Relaxed point defects in Cu2ZnSnS4 (I-4)

Each is one defect in a periodic cell, named by the atoms that it adds and removes. Nearby atoms may have rearranged, and its site needn't be the most stable one. Unless it was free, the lattice is the bulk crystal's, which may come from another functional.

One Zn vacancy (Cu12S24Sn6Zn5, charge -2), loosely relaxed in r2SCAN:
47
Lattice="2.7066 -8.1198 -5.411 2.7066 8.1198 -5.411 8.1198 -2.7066 5.411" pbc="T T T"
Cu 5.412 0.001 -10.796
Cu 5.475 -2.684 -8.079
Sn 8.058 -0.076 -8.066
Cu 5.361 2.678 -8.087
S 4.096 -3.975 -6.721
S 6.675 -1.37 -6.677
S 4.14 1.389 -6.677
Cu 8.071 -2.673 -5.463
Cu 2.744 2.681 -5.457
Zn 5.433 -5.406 -5.411
Cu 2.737 -2.669 -5.37
Zn 10.784 -0.006 -5.404
Cu 8.102 2.671 -5.373
Zn 5.424 5.384 -5.401
S 6.807 1.258 -4.163
S 4.008 -6.724 -4.1
S 6.835 -4.086 -4.099
S 12.239 -4.1 -4.086
S 4.03 -1.27 -4.148
S 9.385 -1.333 -4.104
S 3.989 4.089 -4.092
Sn 5.344 -2.659 -2.767
Sn 5.479 2.649 -2.774
Cu 8.115 -5.408 -2.706
Sn 10.882 -2.628 -2.653
Cu 2.73 -0.062 -2.73
Cu 8.098 0.037 -2.737
Sn 10.834 2.694 -2.703
Cu 8.108 5.407 -2.704
S 9.428 -9.545 -1.308
S 6.8 -6.704 -1.333
S 4.029 -4.145 -1.315
S 9.446 -4.129 -1.328
S 1.394 -1.283 -1.297
S 6.804 -1.293 -1.329
S 4.019 1.292 -1.326
S 9.43 1.282 -1.305
S 6.79 4.136 -1.306
Zn 8.123 -2.711 -0.03
Cu 5.423 0.008 -0.022
Zn 8.123 2.735 -0.007
S 9.541 -6.813 1.291
S 6.705 -4.023 1.304
S 4.139 -1.385 1.295
S 9.55 -1.398 1.299
S 6.7 1.394 1.303
Sn 8.134 -0.003 2.702

One Sn vacancy (Cu12S24Sn5Zn6, charge -4), relaxed in r2SCAN:
47
Lattice="2.7066 -8.1198 -5.411 2.7066 8.1198 -5.411 8.1198 -2.7066 5.411" pbc="T T T"
Cu 5.507 -2.796 -8.15
Sn 8.121 -0.056 -8.124
Cu 5.399 2.712 -8.082
S 4.123 -3.978 -6.687
S 6.714 -1.436 -6.716
S 4.075 1.424 -6.701
Zn 5.513 -5.541 -5.502
Cu 8.201 -2.736 -5.456
Cu 2.711 -2.699 -5.411
Zn 10.801 -0.018 -5.425
Cu 8.091 2.634 -5.367
Cu 2.749 2.787 -5.366
Cu 2.713 8.095 -5.408
Zn 5.549 0.098 -5.327
Zn 5.276 5.333 -5.3
S 3.98 -6.724 -4.076
S 12.286 -4.159 -4.089
S 6.833 -4.081 -4.128
S 3.986 -1.288 -4.123
S 9.376 -1.279 -4.071
S 6.779 1.399 -4.05
S 4.05 4.013 -4.034
Sn 10.874 -2.691 -2.766
Cu 8.142 -5.409 -2.749
Sn 5.384 -2.712 -2.719
Cu 2.768 0.074 -2.65
Cu 8.006 0.078 -2.749
Sn 10.768 2.703 -2.654
Cu 8.037 5.337 -2.631
S 6.825 -6.69 -1.352
S 1.415 -1.265 -1.356
S 4.096 1.352 -1.388
S 6.727 4.063 -1.363
S 9.432 -9.56 -1.327
S 4.019 -4.124 -1.287
S 9.445 -4.108 -1.342
S 6.785 -1.286 -1.314
S 9.386 1.246 -1.306
Zn 8.036 2.814 -0.104
Zn 8.111 -2.691 -0.01
Cu 5.315 0.046 -0.047
S 9.516 -6.799 1.311
S 6.693 -4.02 1.29
S 4.143 -1.423 1.302
S 9.549 -1.386 1.287
S 6.708 1.363 1.285
Sn 8.153 0.02 2.712

One Sn vacancy (Cu12S24Sn5Zn6, charge -3, atomic moments summing to 0.8 μB), relaxed in r2SCAN:
47
Lattice="2.7066 -8.1198 -5.411 2.7066 8.1198 -5.411 8.1198 -2.7066 5.411" pbc="T T T"
Cu 5.5 -2.791 -8.155
Sn 8.118 -0.042 -8.129
Cu 5.401 2.708 -8.086
S 4.124 -3.981 -6.687
S 6.724 -1.434 -6.707
S 4.074 1.423 -6.701
Zn 5.517 -5.544 -5.502
Cu 8.209 -2.746 -5.469
Cu 2.712 -2.703 -5.409
Zn 10.809 -0.013 -5.429
Cu 8.079 2.629 -5.376
Cu 2.736 2.79 -5.372
Cu 2.709 8.099 -5.411
Zn 5.533 0.093 -5.325
Zn 5.313 5.341 -5.317
S 3.98 -6.721 -4.081
S 12.291 -4.151 -4.08
S 6.835 -4.087 -4.128
S 3.985 -1.291 -4.118
S 9.373 -1.292 -4.084
S 4.029 4.029 -4.061
S 6.799 1.388 -4.045
Cu 8.04 0.064 -2.752
Cu 8.135 -5.412 -2.743
Sn 5.396 -2.709 -2.728
Sn 10.859 -2.702 -2.742
Sn 10.782 2.708 -2.66
Cu 2.763 0.072 -2.642
Cu 8.033 5.34 -2.639
S 4.1 1.358 -1.407
S 6.734 4.058 -1.374
S 9.431 -9.559 -1.327
S 6.816 -6.688 -1.342
S 4.025 -4.122 -1.296
S 9.435 -4.116 -1.328
S 1.417 -1.269 -1.339
S 6.784 -1.281 -1.311
S 9.387 1.258 -1.294
Cu 5.308 0.049 -0.059
Zn 8.028 2.815 -0.084
Zn 8.102 -2.694 0.002
S 9.519 -6.802 1.314
S 6.688 -4.023 1.303
S 4.146 -1.412 1.303
S 9.543 -1.392 1.299
S 6.701 1.366 1.287
Sn 8.142 0.025 2.714

One interstitial S atom (Cu12S25Sn6Zn6, charge -2), loosely relaxed in r2SCAN:
49
Lattice="2.7066 -8.1198 -5.411 2.7066 8.1198 -5.411 8.1198 -2.7066 5.411" pbc="T T T"
Cu 5.45 -0.093 -10.723
Cu 5.506 -2.785 -8.142
S 4.255 1.403 -6.889
S 6.791 -1.435 -6.734
S 4.39 -3.871 -6.519
Cu 2.922 2.671 -5.604
Cu 8.154 -2.764 -5.435
Cu 2.842 -2.607 -5.358
Zn 10.771 -0.177 -5.361
Zn 5.459 0.005 -5.45
Zn 5.526 -5.405 -5.346
S 4.031 4.098 -4.196
S 4.067 -6.769 -4.122
S 12.263 -4.226 -4.08
S 6.85 1.336 -4.112
S 6.952 -4.128 -3.999
S 9.333 -1.365 -4.012
S 4.006 -1.183 -4.049
Cu 2.793 -5.344 -2.843
Sn 5.465 -2.663 -2.785
Sn 5.484 -8.125 -2.698
Sn 10.871 -2.761 -2.73
Cu 2.595 0.015 -2.704
Cu 8.082 0.027 -2.67
Sn 5.382 2.714 -2.712
Cu 8.202 -5.514 -2.572
Sn 10.211 -7.41 -1.96
S 6.828 4.217 -1.47
S 4.06 -4.101 -1.376
S 3.906 1.303 -1.413
S 9.5 -4.142 -1.301
S 1.394 -1.288 -1.311
S 6.782 -1.279 -1.303
S 9.465 1.295 -1.343
S 6.782 -6.717 -1.208
S 9.372 -9.76 -1.147
Cu 5.273 0.013 -0.15
Zn 8.076 2.742 -0.077
Cu 5.394 -5.35 0.017
Zn 2.761 -2.691 -0.049
Zn 8.206 -2.672 -0.035
S 6.316 1.727 0.924
S 9.801 -1.494 1.092
S 9.548 -6.8 1.22
S 8.213 0.056 1.214
S 6.765 -3.987 1.256
S 4.177 -1.372 1.256
Cu 5.506 -2.651 2.615
Sn 8.146 -5.427 2.667

One interstitial S atom (Cu12S25Sn6Zn6, charge -1, atomic moments summing to 0.8 μB), loosely relaxed in r2SCAN:
49
Lattice="2.7066 -8.1198 -5.411 2.7066 8.1198 -5.411 8.1198 -2.7066 5.411" pbc="T T T"
Cu 5.437 -0.04 -10.762
Cu 5.455 -2.732 -8.146
S 4.267 1.395 -6.872
S 6.772 -1.449 -6.723
S 4.31 -3.903 -6.582
Cu 2.945 2.688 -5.597
Zn 5.5 -5.412 -5.361
Cu 8.137 -2.767 -5.412
Cu 2.797 -2.678 -5.368
Zn 5.456 -0.006 -5.428
Zn 10.747 -0.113 -5.303
S 4.01 4.113 -4.171
S 4.059 -6.756 -4.12
S 12.255 -4.173 -4.12
S 4.01 -1.242 -4.069
S 6.853 1.335 -4.109
S 6.914 -4.136 -4.004
S 9.33 -1.365 -4.008
Cu 2.811 -5.356 -2.804
Sn 5.453 -2.677 -2.752
Sn 5.458 -8.136 -2.694
Sn 10.874 -2.743 -2.722
Cu 2.653 -0.011 -2.695
Cu 8.091 0.038 -2.659
Sn 5.408 2.74 -2.728
Cu 8.231 -5.566 -2.588
Sn 10.243 -7.434 -2.106
S 3.937 1.326 -1.421
S 6.836 4.226 -1.437
S 9.502 -4.162 -1.317
S 4.049 -4.096 -1.344
S 1.392 -1.269 -1.314
S 6.791 -1.282 -1.308
S 9.49 1.302 -1.345
S 9.388 -9.619 -1.155
S 6.779 -6.716 -1.219
Cu 5.273 0.003 -0.16
Zn 8.089 2.739 -0.083
Cu 5.408 -5.349 0.024
Zn 2.735 -2.684 -0.028
Zn 8.198 -2.707 -0.044
S 6.335 1.694 0.93
S 9.856 -1.556 1.065
S 8.295 -0.073 1.181
S 9.548 -6.802 1.276
S 6.744 -3.962 1.279
S 4.166 -1.363 1.265
Sn 8.136 -5.393 2.67
Cu 5.497 -2.605 2.664

One interstitial Zn atom (Cu12S24Sn6Zn7, charge +1, atomic moments summing to 0.8 μB), loosely relaxed in r2SCAN:
49
Lattice="2.7066 -8.1198 -5.411 2.7066 8.1198 -5.411 8.1198 -2.7066 5.411" pbc="T T T"
Cu 5.45 -2.68 -8.19
Sn 7.702 0.04 -8.141
Cu 5.401 2.709 -8.118
S 4.185 -3.907 -6.734
S 4.145 1.408 -6.73
S 6.613 -1.59 -6.574
Cu 2.745 2.7 -5.461
Zn 5.473 -5.372 -5.436
Cu 8.132 -2.76 -5.373
Cu 2.775 -2.714 -5.399
Zn 5.385 -0.052 -5.38
Cu 8.091 2.737 -5.356
Cu 2.729 8.062 -5.425
Zn 10.845 0.01 -5.243
S 3.795 -6.524 -4.356
S 6.907 -4.173 -4.058
S 12.26 -4.102 -4.145
S 9.406 -1.356 -4.086
S 6.86 1.272 -4.126
S 3.999 4.09 -4.138
S 4 -1.352 -4.042
Zn 8.012 -8.117 -2.794
Sn 5.444 2.697 -2.754
Cu 8.201 -5.48 -2.677
Sn 5.468 -2.745 -2.7
Sn 10.859 -2.723 -2.699
Cu 2.76 -0.009 -2.667
Cu 8.128 -0.018 -2.709
S 9.42 -9.467 -1.41
S 6.866 -6.743 -1.27
S 4.055 -4.19 -1.343
S 9.491 -4.164 -1.301
S 1.389 -1.274 -1.339
S 6.85 -1.3 -1.307
S 4.07 1.295 -1.31
S 9.45 1.266 -1.34
S 6.805 4.15 -1.341
Zn 2.663 -2.802 -0.138
Zn 8.19 2.775 -0.127
Zn 8.158 -2.74 -0.025
Cu 5.441 -0.023 -0.001
S 9.665 -1.463 1.249
S 4.033 -1.41 1.235
S 9.58 -6.762 1.326
S 6.695 -3.998 1.283
S 6.853 1.339 1.307
Cu 5.372 -2.698 2.645
Sn 8.108 -5.396 2.676
Sn 8.405 -0.032 2.707

One interstitial Sn atom (Cu12S24Sn7Zn6, charge +2), loosely relaxed in r2SCAN:
49
Lattice="2.7066 -8.1198 -5.411 2.7066 8.1198 -5.411 8.1198 -2.7066 5.411" pbc="T T T"
Cu 4.924 -2.315 -7.756
S 6.718 -1.461 -6.759
S 4.177 1.35 -6.838
S 4.001 -3.997 -6.579
Cu 8.085 2.686 -5.459
Zn 5.421 -5.405 -5.365
Cu 8.085 -2.685 -5.404
Zn 5.471 -0.033 -5.423
Zn 10.755 0.02 -5.409
Cu 3.177 1.729 -4.898
S 4.454 3.732 -4.45
S 12.149 -3.961 -4.158
S 3.957 -6.71 -4.126
S 6.867 -4.098 -4.129
S 3.996 -1.288 -4.119
S 9.338 -1.293 -4.118
S 6.914 1.255 -4.121
Sn 5.377 -8.117 -2.755
Cu 2.708 -5.356 -2.756
Sn 5.453 -2.691 -2.769
Cu 8.052 -5.415 -2.685
Sn 10.695 -2.663 -2.68
Cu 2.739 -0.012 -2.713
Cu 8.127 -0.031 -2.679
Sn 5.546 2.55 -2.612
S 4.077 -4.132 -1.41
S 9.331 1.454 -1.414
S 6.731 4.247 -1.377
S 9.34 -9.568 -1.291
S 6.756 -6.711 -1.333
S 9.387 -4.164 -1.308
S 1.363 -1.263 -1.31
S 6.778 -1.253 -1.325
S 3.976 1.275 -1.297
Zn 2.859 -2.607 -0.199
Zn 7.988 -2.777 -0.098
Cu 10.832 -10.771 -0.036
Cu 5.401 0.016 -0.014
Zn 7.885 2.864 -0.017
Cu 10.785 -5.363 0.067
Sn 10.098 1.3 1.074
S 9.504 -6.802 1.284
S 6.601 -4.017 1.266
S 4.116 -1.376 1.274
S 6.592 1.42 1.308
S 9.37 -1.602 1.393
Sn 8.125 -5.327 2.605
Cu 5.393 -2.679 2.653
Sn 7.979 0.015 2.773

One interstitial Sn atom (Cu12S24Sn7Zn6, charge +1, atomic moments summing to 0.8 μB), loosely relaxed in r2SCAN:
49
Lattice="2.7066 -8.1198 -5.411 2.7066 8.1198 -5.411 8.1198 -2.7066 5.411" pbc="T T T"
Cu 4.941 -2.304 -7.709
S 4.26 1.317 -6.919
S 6.751 -1.455 -6.739
S 4.039 -3.959 -6.508
Zn 5.447 -5.379 -5.375
Cu 8.113 -2.705 -5.398
Zn 5.48 -0.03 -5.408
Zn 10.739 -0.003 -5.373
Cu 8.092 2.695 -5.449
Cu 2.664 -2.627 -5.323
Cu 3.168 1.84 -5.109
S 4.377 3.766 -4.421
S 3.989 -6.714 -4.142
S 6.888 -4.101 -4.104
S 12.163 -3.998 -4.139
S 4.015 -1.273 -4.094
S 9.315 -1.294 -4.066
S 6.91 1.265 -4.113
Cu 2.743 -5.33 -2.806
Sn 5.46 -2.692 -2.77
Sn 5.392 -8.113 -2.747
Cu 8.07 -5.441 -2.677
Sn 10.705 -2.682 -2.687
Cu 2.71 -0.045 -2.676
Cu 8.107 -0.008 -2.644
Sn 5.515 2.573 -2.63
S 4.073 -4.127 -1.403
S 9.347 1.428 -1.381
S 6.733 4.258 -1.415
S 6.769 -6.71 -1.317
S 9.399 -4.185 -1.328
S 1.353 -1.278 -1.299
S 6.768 -1.26 -1.31
S 3.943 1.287 -1.337
S 9.252 -9.654 -1.19
Zn 2.827 -2.633 -0.168
Zn 8.042 -2.765 -0.109
Cu 5.377 0.037 -0.052
Zn 7.902 2.864 -0.071
Cu 10.832 -10.789 -0.012
Sn 10.008 1.248 1.217
S 6.53 1.508 1.203
S 9.495 -6.785 1.283
S 6.625 -4 1.254
S 9.507 -1.665 1.282
S 4.115 -1.364 1.254
Sn 8.099 -5.343 2.628
Cu 5.4 -2.658 2.615
Sn 7.888 -0.042 2.781

S in place of one Cu atom (Cu11S25Sn6Zn6, charge +1), relaxed in r2SCAN:
48
Lattice="2.7066 -8.1198 -5.411 2.7066 8.1198 -5.411 8.1198 -2.7066 5.411" pbc="T T T"
Cu 5.395 -2.803 -8.049
Sn 8.185 -0.074 -8.049
S 4.072 1.429 -6.753
S 4.026 -3.999 -6.692
S 6.68 -1.448 -6.729
Zn 5.483 -5.325 -5.523
Cu 8.116 -2.682 -5.423
Zn 5.396 0.022 -5.44
Zn 5.503 5.293 -5.378
S 3.366 7.725 -5.058
S 4.104 -6.651 -4.064
S 6.847 -4.087 -4.121
S 3.968 -1.301 -4.142
S 9.378 -1.286 -4.117
S 6.834 1.312 -4.126
S 3.968 4.1 -4.122
S 12.046 -4.301 -3.928
Cu 2.74 0.081 -2.791
Cu 2.667 -5.409 -2.743
Cu 8.102 -5.407 -2.695
Sn 5.415 -2.683 -2.746
Sn 10.738 -2.703 -2.694
Cu 8.117 0.014 -2.703
Sn 5.424 2.719 -2.738
Sn 10.736 2.739 -2.729
S 4.05 -4.195 -1.374
S 1.632 -1.304 -1.377
S 9.359 -9.489 -1.34
S 6.8 -6.661 -1.296
S 9.361 -4.114 -1.279
S 6.78 -1.251 -1.336
S 4.029 1.303 -1.34
S 9.407 1.304 -1.302
S 6.782 4.17 -1.341
Zn 8.114 -8.099 -0.017
Cu 5.42 -5.402 0.004
Cu 10.777 -5.397 -0.009
Zn 8.08 -2.661 -0.004
Cu 5.403 0.009 -0.032
Cu 10.813 0.011 -0.023
Zn 8.012 2.702 -0.036
S 9.513 -6.752 1.322
S 6.633 -3.967 1.302
S 4.143 -1.389 1.258
S 9.503 -1.35 1.291
S 6.622 1.402 1.288
Cu 5.381 -2.647 2.7
Sn 8.035 0.011 2.701

Cu in place of one S atom (Cu13S23Sn6Zn6, charge +1), relaxed in r2SCAN:
48
Lattice="2.7066 -8.1198 -5.411 2.7066 8.1198 -5.411 8.1198 -2.7066 5.411" pbc="T T T"
Cu 5.472 -2.733 -8.051
Cu 5.191 2.913 -7.907
S 6.792 -1.393 -6.757
S 4.103 -3.99 -6.693
S 4.135 1.379 -6.692
Zn 5.517 -5.345 -5.481
Cu 2.714 -2.674 -5.426
Cu 8.149 -2.694 -5.44
Zn 5.494 -0.056 -5.4
Zn 10.745 0.004 -5.439
Cu 2.741 2.704 -5.415
Zn 5.479 5.424 -5.331
Cu 3.578 -6.553 -4.307
S 12.282 -4.151 -4.05
S 6.87 -4.09 -4.11
S 4.003 -1.311 -4.106
S 9.396 -1.321 -4.09
S 6.878 1.305 -4.096
S 4.01 4.085 -4.087
Sn 5.234 -7.921 -2.895
Cu 8.105 -5.438 -2.699
Sn 5.425 -2.697 -2.706
Sn 10.822 -2.711 -2.7
Cu 2.736 0.009 -2.712
Cu 8.12 -0.012 -2.676
Sn 5.453 2.692 -2.703
S 6.774 -6.71 -1.358
S 9.476 -9.509 -1.269
S 4.049 -4.138 -1.284
S 9.431 -4.145 -1.317
S 1.461 -1.307 -1.316
S 6.801 -1.275 -1.293
S 4.036 1.261 -1.296
S 9.465 1.256 -1.311
S 6.843 4.128 -1.298
Cu 10.615 5.144 -0.221
Cu 5.452 -5.433 -0.001
Zn 8.125 -2.707 -0.011
Cu 5.401 -0.02 0.043
Zn 8.136 2.676 -0.007
S 9.583 -6.843 1.251
S 6.711 -4.018 1.319
S 9.581 -1.41 1.292
S 6.706 1.388 1.313
S 4.127 -1.351 1.387
Sn 8.141 -5.432 2.697
Cu 5.452 -2.685 2.715
Sn 8.163 -0.002 2.667

Cu in place of one S atom (Cu13S23Sn6Zn6, charge -1), relaxed in r2SCAN:
48
Lattice="2.7066 -8.1198 -5.411 2.7066 8.1198 -5.411 8.1198 -2.7066 5.411" pbc="T T T"
Cu 5.568 -2.6 -8.175
Cu 5.127 2.933 -7.715
S 4.216 -3.914 -6.923
S 6.794 -1.344 -6.725
S 4.048 1.385 -6.576
Zn 5.453 -5.29 -5.543
Cu 2.783 -2.815 -5.459
Cu 8.119 -2.647 -5.373
Zn 5.445 -0.065 -5.36
Cu 8.17 2.656 -5.363
Cu 3.629 -6.446 -4.192
S 6.826 -4.102 -4.085
S 12.274 -4.03 -4.072
S 3.957 -1.361 -4.09
S 9.435 -1.288 -4.059
S 6.85 1.289 -4.072
S 4.029 4.11 -4.132
Sn 5.264 -7.849 -2.852
Cu 7.979 5.356 -2.784
Cu 8.08 -5.446 -2.653
Sn 5.382 -2.718 -2.661
Cu 2.69 -0.013 -2.698
Sn 5.43 2.718 -2.711
Sn 10.793 -2.717 -2.631
Cu 8.158 0.036 -2.634
S 9.366 -9.604 -1.532
S 6.806 -1.288 -1.303
S 1.387 -1.204 -1.257
S 4.015 1.286 -1.314
S 9.411 1.351 -1.26
S 6.767 4.157 -1.269
S 6.842 -6.754 -1.242
S 9.432 -4.196 -1.239
S 4.026 -4.114 -1.191
Cu 10.566 5.274 -0.25
Zn 8.244 -8.221 -0.028
Zn 2.704 -2.572 0.037
Cu 5.41 0.002 0.017
Cu 10.76 0.065 0.03
Zn 8.129 2.733 0.002
Zn 8.043 -2.763 0.059
S 10.293 -7.538 0.933
S 6.643 -4.016 1.348
S 9.546 -1.42 1.285
S 6.682 1.431 1.313
S 4.07 -1.29 1.356
Sn 8.316 -5.572 2.54
Sn 8.135 0.003 2.648

Cu in place of one S atom (Cu13S23Sn6Zn6, charge -3), loosely relaxed in r2SCAN:
48
Lattice="2.7066 -8.1198 -5.411 2.7066 8.1198 -5.411 8.1198 -2.7066 5.411" pbc="T T T"
Cu 5.444 0.054 -10.458
Cu 5.557 -2.738 -8.057
S 4.055 -4.086 -6.913
S 4.315 1.389 -6.854
S 6.787 -1.439 -6.625
Cu 2.897 -5.653 -5.72
Cu 2.874 2.803 -5.597
Zn 5.414 -5.285 -5.526
Zn 5.416 -0.058 -5.364
Cu 8.148 -2.74 -5.305
Zn 10.722 -0.016 -5.196
S 3.944 -1.364 -4.103
S 6.836 1.34 -4.077
S 4.063 4.13 -4.137
S 6.786 -4.164 -4.042
S 12.281 -4.178 -3.936
S 9.285 -1.359 -3.866
Cu 3.123 -6.141 -3.215
Sn 5.077 -7.81 -2.762
Sn 5.37 -2.709 -2.672
Cu 2.632 0.019 -2.728
Sn 5.434 2.752 -2.674
Cu 8.051 -5.534 -2.615
Sn 10.82 -2.763 -2.59
Cu 8.098 0.133 -2.565
S 9.408 -4.264 -1.284
S 3.951 -4.104 -1.317
S 6.742 -1.236 -1.292
S 3.979 1.321 -1.348
S 9.511 1.426 -1.327
S 6.813 4.206 -1.308
S 6.775 -6.732 -1.169
S 1.458 -0.975 -1.023
S 9.205 -9.75 -0.86
Cu 10.805 -5.588 -0.034
Cu 5.396 -5.317 0.022
Zn 8.132 -2.719 -0.035
Cu 5.365 0.067 0.039
Zn 8.155 2.738 -0.014
Zn 2.788 -2.542 0.058
S 9.857 -1.524 0.939
S 6.607 1.594 1.201
S 6.553 -3.793 1.266
S 9.874 -7.208 1.354
S 4.034 -1.171 1.46
Sn 7.837 -0.433 2.311
Sn 8.345 -5.182 2.595
Cu 5.415 -2.519 2.743

Cu in place of one Sn atom (Cu13S24Sn5Zn6, charge -3), loosely relaxed in r2SCAN:
48
Lattice="2.7066 -8.1198 -5.411 2.7066 8.1198 -5.411 8.1198 -2.7066 5.411" pbc="T T T"
Cu 5.506 -2.775 -8.145
Sn 8.126 -0.037 -8.123
Cu 5.411 2.706 -8.096
S 4.124 -3.968 -6.699
S 6.714 -1.426 -6.714
S 4.093 1.427 -6.7
Zn 5.492 -5.509 -5.505
Cu 8.157 -2.749 -5.464
Cu 2.715 -2.7 -5.406
Zn 10.811 -0.018 -5.42
Cu 8.091 2.657 -5.367
Cu 2.759 2.759 -5.366
Cu 2.712 8.102 -5.407
Zn 5.519 0.089 -5.332
Zn 5.331 5.339 -5.324
S 3.995 -6.725 -4.09
S 12.273 -4.159 -4.108
S 6.828 -4.096 -4.127
S 3.991 -1.287 -4.117
S 9.378 -1.306 -4.097
S 6.782 1.394 -4.036
S 4.072 4.016 -4.035
Cu 8.124 -5.41 -2.725
Sn 5.387 -2.71 -2.716
Sn 10.871 -2.699 -2.742
Cu 8.051 0.043 -2.744
Cu 2.755 0.054 -2.655
Cu 5.426 2.694 -2.693
Sn 10.791 2.71 -2.668
Cu 8.044 5.353 -2.653
S 4.101 1.349 -1.382
S 6.724 4.051 -1.374
S 9.426 -9.567 -1.324
S 6.81 -6.695 -1.33
S 4.029 -4.131 -1.296
S 9.441 -4.118 -1.328
S 1.42 -1.274 -1.329
S 6.799 -1.285 -1.309
S 9.402 1.243 -1.298
Zn 8.036 2.771 -0.089
Zn 8.117 -2.696 0.001
Cu 5.354 0.042 -0.037
S 9.53 -6.804 1.311
S 6.691 -4.02 1.301
S 4.143 -1.409 1.298
S 9.558 -1.392 1.298
S 6.698 1.368 1.299
Sn 8.149 0.014 2.715

Cu in place of one Sn atom (Cu13S24Sn5Zn6, charge -2, atomic moments summing to 0.9 μB), relaxed in r2SCAN:
48
Lattice="2.7066 -8.1198 -5.411 2.7066 8.1198 -5.411 8.1198 -2.7066 5.411" pbc="T T T"
Cu 5.494 -2.785 -8.156
Sn 8.122 -0.029 -8.126
Cu 5.41 2.704 -8.101
S 4.124 -3.988 -6.704
S 6.719 -1.424 -6.713
S 4.083 1.431 -6.711
Zn 5.493 -5.506 -5.476
Cu 8.165 -2.743 -5.464
Cu 2.72 -2.705 -5.417
Zn 10.819 -0.014 -5.418
Cu 8.092 2.65 -5.377
Cu 2.748 2.764 -5.368
Cu 2.707 8.099 -5.409
Zn 5.486 0.075 -5.346
Zn 5.349 5.344 -5.344
S 3.989 -6.725 -4.095
S 12.276 -4.152 -4.098
S 6.838 -4.095 -4.119
S 3.984 -1.297 -4.111
S 9.379 -1.307 -4.097
S 6.761 1.41 -4.045
S 4.082 4.002 -4.043
Cu 8.062 0.066 -2.756
Cu 8.125 -5.413 -2.718
Sn 5.403 -2.707 -2.722
Sn 10.854 -2.708 -2.728
Cu 2.753 0.047 -2.652
Cu 5.42 2.701 -2.693
Sn 10.805 2.706 -2.675
Cu 8.056 5.359 -2.662
S 4.094 1.343 -1.377
S 6.742 4.062 -1.371
S 9.431 -9.561 -1.32
S 6.811 -6.695 -1.32
S 4.032 -4.134 -1.302
S 9.436 -4.121 -1.319
S 1.413 -1.283 -1.318
S 6.801 -1.273 -1.321
S 9.411 1.263 -1.294
Zn 8.037 2.767 -0.061
Zn 8.114 -2.69 0.003
Cu 5.359 0.029 -0.041
S 9.536 -6.804 1.307
S 6.697 -4.023 1.306
S 4.143 -1.406 1.3
S 9.555 -1.396 1.309
S 6.692 1.369 1.306
Sn 8.137 0.009 2.712

Zn in place of one S atom (Cu12S23Sn6Zn7, charge +2), relaxed in r2SCAN:
48
Lattice="2.7066 -8.1198 -5.411 2.7066 8.1198 -5.411 8.1198 -2.7066 5.411" pbc="T T T"
Cu 5.464 -2.735 -8.064
Cu 5.165 2.928 -7.907
S 4.066 -3.954 -6.708
S 6.789 -1.464 -6.703
S 4.144 1.373 -6.695
Zn 5.593 -5.231 -5.599
Cu 8.165 -2.739 -5.387
Zn 5.491 -0.062 -5.387
Zn 10.774 -0.003 -5.399
Cu 2.75 2.705 -5.423
Zn 5.458 5.414 -5.343
Zn 3.545 -6.535 -4.299
S 6.865 -4.106 -4.077
S 12.289 -4.143 -4.052
S 3.992 -1.304 -4.1
S 9.405 -1.323 -4.082
S 6.893 1.298 -4.112
S 4.013 4.081 -4.086
Sn 5.315 -8.047 -2.783
Cu 8.108 -5.453 -2.689
Sn 5.412 -2.683 -2.699
Sn 10.816 -2.719 -2.687
Cu 2.724 0.02 -2.714
Cu 8.121 -0.012 -2.682
Sn 5.472 2.685 -2.721
Sn 10.82 2.716 -2.698
S 9.449 -9.501 -1.3
S 6.806 -6.72 -1.329
S 4.043 -4.145 -1.292
S 9.418 -4.144 -1.317
S 1.451 -1.283 -1.306
S 6.803 -1.267 -1.301
S 4.039 1.27 -1.308
S 9.462 1.252 -1.309
S 6.843 4.129 -1.299
Cu 10.581 5.166 -0.24
Cu 5.456 -5.438 -0.025
Cu 10.813 -5.362 -0.006
Zn 8.124 -2.694 -0.015
Cu 5.401 -0.023 0.027
Zn 8.138 2.672 -0.007
S 9.569 -6.803 1.267
S 6.701 -4.015 1.299
S 9.584 -1.403 1.282
S 6.696 1.394 1.303
S 4.159 -1.382 1.36
Sn 8.156 0.003 2.641
Cu 5.452 -2.706 2.707

Zn in place of one S atom (Cu12S23Sn6Zn7, charge -2), loosely relaxed in r2SCAN:
48
Lattice="2.7066 -8.1198 -5.411 2.7066 8.1198 -5.411 8.1198 -2.7066 5.411" pbc="T T T"
Cu 5.594 -2.559 -8.219
Sn 7.739 0.384 -8.097
Cu 5.279 2.762 -7.742
S 4.211 -3.826 -6.955
S 6.772 -1.466 -6.613
S 4.068 1.349 -6.552
Zn 5.457 -5.392 -5.635
Cu 2.784 -2.838 -5.42
Zn 10.872 -0.068 -5.396
Cu 8.135 -2.744 -5.307
Zn 5.439 -0.127 -5.324
Zn 3.589 -6.393 -4.674
S 4.044 4.131 -4.16
S 6.823 -4.173 -4.077
S 12.275 -4.011 -4.115
S 3.933 -1.37 -4.052
S 6.895 1.298 -4.143
S 9.411 -1.321 -4.031
Sn 5.495 2.737 -2.779
Cu 7.843 5.553 -2.797
Sn 5.408 -2.75 -2.694
Cu 2.669 0.033 -2.686
Cu 8.141 0.052 -2.658
Cu 8.122 -5.422 -2.622
Sn 10.806 -2.728 -2.623
S 9.322 -9.531 -1.524
S 4.116 1.304 -1.422
S 6.773 -1.253 -1.329
S 1.348 -1.24 -1.334
S 9.418 1.349 -1.28
S 6.793 4.174 -1.295
S 6.868 -6.723 -1.218
S 9.434 -4.166 -1.2
S 4.012 -4.084 -1.209
Cu 10.504 5.235 -0.378
Cu 5.495 -5.391 0.01
Zn 8.023 -2.688 0.046
Zn 2.695 -2.516 0.024
Cu 5.394 0.015 0.033
Cu 10.789 0.071 0.011
Zn 8.127 2.722 -0.018
S 10.093 -7.437 1.056
S 6.507 -3.822 1.318
S 9.535 -1.376 1.291
S 6.679 1.445 1.314
S 3.914 -1.123 1.372
Sn 8.178 -5.488 2.383
Sn 8.149 0.062 2.683
